Relaxed structures: Fm-3m K2Te(111) on R-3c Al2O3(0001)

3 cells of K2Te(111) on 4 of Al2O3(0001), with [1-21] along [1-210]; the film is strained by −4.6% and −4.6% in the plane and +4.1% along its normal. The learned potential PET-MAD placed the film on the substrate, for up to three pairs of terminations. DFT then relaxed up to 6 Å on each side of the interface, with the rest of the substrate held and the rest of the film rigid, and the same atoms of each slab alone.

The interface (64 Al, 24 K, 96 O and 12 Te atoms), relaxed in r2SCAN+rVV10:
196
Lattice="9.4981 0 0 -4.7491 8.2256 0 0 0 48" pbc="T T F"
Al 0.001 2.742 6.518
Al 4.75 2.742 6.518
Al -2.374 6.855 6.518
Al 2.375 6.855 6.518
O 3.249 0.062 6.71
O 7.999 0.062 6.71
O 0.804 1.268 6.711
O 5.553 1.268 6.711
O 3.071 2.781 6.71
O 7.82 2.781 6.71
O 0.875 4.175 6.71
O 5.624 4.175 6.71
O -1.571 5.381 6.711
O 3.178 5.381 6.711
O 0.697 6.894 6.71
O 5.446 6.894 6.71
Al 2.375 1.37 7.593
Al 7.124 1.37 7.593
Al 0 5.483 7.593
Al 4.749 5.483 7.593
Al 0 0 7.857
Al 4.749 0 7.857
Al -2.374 4.112 7.857
Al 2.375 4.112 7.857
O 1.637 0.089 8.857
O 6.386 0.089 8.857
O 3.853 1.371 8.858
O 8.602 1.371 8.858
O 1.634 2.649 8.857
O 6.383 2.649 8.857
O -0.737 4.202 8.857
O 4.012 4.202 8.857
O 1.478 5.484 8.858
O 6.227 5.484 8.858
O -0.74 6.762 8.857
O 4.009 6.762 8.857
Al 0 2.741 9.732
Al 4.749 2.741 9.732
Al -2.375 6.854 9.732
Al 2.375 6.854 9.732
Al 2.374 1.371 10.189
Al 7.123 1.371 10.189
Al 0 5.484 10.189
Al 4.749 5.484 10.189
O 0.727 1.482 11.034
O 5.476 1.482 11.034
O -1.454 2.742 11.034
O 3.295 2.742 11.034
O 0.727 4.001 11.034
O 5.476 4.001 11.034
O -1.647 5.595 11.034
O 3.102 5.595 11.034
O -3.829 6.855 11.034
O 0.92 6.855 11.034
O -1.647 8.114 11.034
O 3.102 8.114 11.034
Al 0 0 11.873
Al 4.749 0 11.873
Al -2.375 4.113 11.873
Al 2.375 4.113 11.873
Al 0 2.742 12.355
Al 4.749 2.742 12.355
Al -2.375 6.855 12.355
Al 2.374 6.855 12.355
O 1.454 0 13.193
O 6.203 0 13.193
O -0.727 1.26 13.193
O 4.022 1.26 13.193
O 1.647 2.853 13.193
O 6.396 2.853 13.193
O -0.92 4.113 13.193
O 3.829 4.113 13.193
O -3.102 5.372 13.193
O 1.647 5.372 13.193
O -0.727 6.966 13.193
O 4.022 6.966 13.193
Al 2.374 1.371 14.031
Al 7.124 1.371 14.031
Al 0 5.484 14.031
Al 4.749 5.484 14.031
Al 0 0 14.514
Al 4.749 0 14.514
Al -2.375 4.113 14.514
Al 2.375 4.113 14.514
O 3.102 0.111 15.352
O 7.851 0.111 15.352
O 0.92 1.371 15.352
O 5.669 1.371 15.352
O 3.102 2.631 15.352
O 7.851 2.631 15.352
O 0.727 4.224 15.352
O 5.476 4.224 15.352
O -1.454 5.484 15.352
O 3.295 5.484 15.352
O 0.727 6.743 15.352
O 5.476 6.743 15.352
Al 0 2.742 16.19
Al 4.749 2.742 16.19
Al -2.375 6.855 16.19
Al 2.374 6.855 16.19
Al 2.374 1.371 16.672
Al 7.124 1.371 16.672
Al 0 5.484 16.672
Al 4.749 5.484 16.672
O -0.727 1.482 17.511
O 4.022 1.482 17.511
O 1.454 2.742 17.511
O 6.203 2.742 17.511
O -0.727 4.001 17.511
O 4.022 4.001 17.511
O -3.102 5.595 17.511
O 1.647 5.595 17.511
O -0.92 6.855 17.511
O 3.829 6.855 17.511
O -3.102 8.114 17.511
O 1.647 8.114 17.511
Al 4.713 0.001 18.417
Al -2.345 4.106 18.393
Al 2.344 4.11 18.388
Al -4.713 8.223 18.371
Al 4.75 2.748 18.686
Al 2.368 6.872 18.717
Al -0.003 2.733 18.872
Al -2.381 6.84 18.871
O 0.732 1.237 19.681
O 5.441 1.383 19.748
O 3.187 2.845 19.713
O 7.852 2.831 19.697
O 5.575 4.049 19.728
O 0.925 4.121 19.666
O -1.629 5.35 19.684
O 3.067 5.504 19.749
O 5.459 6.953 19.664
O -1.456 8.214 19.695
O 0.786 6.959 19.757
O 3.193 8.185 19.778
Al 2.344 1.321 20.784
Al 7.157 1.414 20.828
Al -0.05 5.446 20.758
Al 4.777 5.523 20.766
Al 0.041 0.026 21
Al -2.321 4.105 21.045
Al 2.329 4.108 21.025
Al -0.069 8.204 21.098
Al 4.75 2.754 21.164
Al 2.378 6.868 21.275
O 6.322 0.074 21.833
O 3.877 1.382 21.818
O 1.631 2.683 21.77
O 6.367 2.719 21.833
O 3.953 4.19 21.774
O 6.274 5.442 21.769
O 1.487 5.473 21.816
O 4.024 6.845 21.831
O 1.581 0.045 21.894
O 8.688 1.371 21.893
O -0.758 4.168 21.904
O -0.816 6.794 21.9
Al 0.083 2.761 22.524
Al -2.48 6.796 22.526
K 4.546 2.954 24.087
K 0.312 6.048 24.106
K 3.892 8.217 24.115
Te 0.928 2.904 25.126
Te -3.104 6.096 25.112
Te 5.968 0.43 25.994
K 2.757 0.523 26.797
K 7.529 3.279 26.767
K 2.911 5.813 26.768
K 5.986 0.47 29.191
K 1.236 3.212 29.191
K 5.986 5.954 29.191
Te 2.823 0.47 30.48
Te 7.572 3.212 30.48
Te 2.823 5.954 30.48
K 9.154 0.469 31.771
K 4.405 3.21 31.771
K -0.344 5.952 31.771
K 2.82 0.47 34.076
K 7.569 3.212 34.076
K 2.82 5.954 34.076
Te 9.155 0.47 35.365
Te 4.406 3.212 35.365
Te -0.343 5.954 35.365
K 5.988 0.469 36.656
K 1.239 3.21 36.656
K 5.988 5.952 36.656
K 9.159 0.472 38.932
K 4.41 3.214 38.932
K -0.339 5.956 38.932
Te 5.993 0.47 40.257
Te 1.244 3.212 40.257
Te 5.993 5.953 40.257
K 2.827 0.466 41.514
K 7.576 3.208 41.514
K 2.827 5.95 41.514

The strained slab of Fm-3m K2Te(111) alone (24 K and 12 Te atoms), relaxed in r2SCAN+rVV10:
36
Lattice="9.4981 0 0 -4.7491 8.2256 0 0 0 30.24" pbc="T T F"
K 9.135 0.49 6.54
K 4.392 3.224 6.529
K -0.361 5.974 6.543
Te 5.974 0.483 7.81
Te 1.224 3.225 7.798
Te 5.973 5.968 7.798
K 2.804 0.481 9.131
K 7.56 3.225 9.131
K 2.808 5.964 9.124
K 5.979 0.478 11.388
K 1.23 3.22 11.388
K 5.979 5.962 11.388
Te 2.817 0.478 12.678
Te 7.566 3.22 12.678
Te 2.817 5.962 12.678
K 9.148 0.476 13.968
K 4.398 3.218 13.968
K -0.351 5.96 13.968
K 2.813 0.478 16.273
K 7.562 3.22 16.273
K 2.813 5.962 16.273
Te 9.149 0.478 17.563
Te 4.4 3.22 17.563
Te -0.349 5.962 17.563
K 5.981 0.476 18.853
K 1.232 3.218 18.853
K 5.981 5.96 18.853
K 9.153 0.48 21.129
K 4.404 3.222 21.129
K -0.345 5.964 21.129
Te 5.987 0.478 22.455
Te 1.238 3.22 22.455
Te 5.987 5.961 22.455
K 2.821 0.474 23.711
K 7.57 3.216 23.711
K 2.821 5.958 23.711
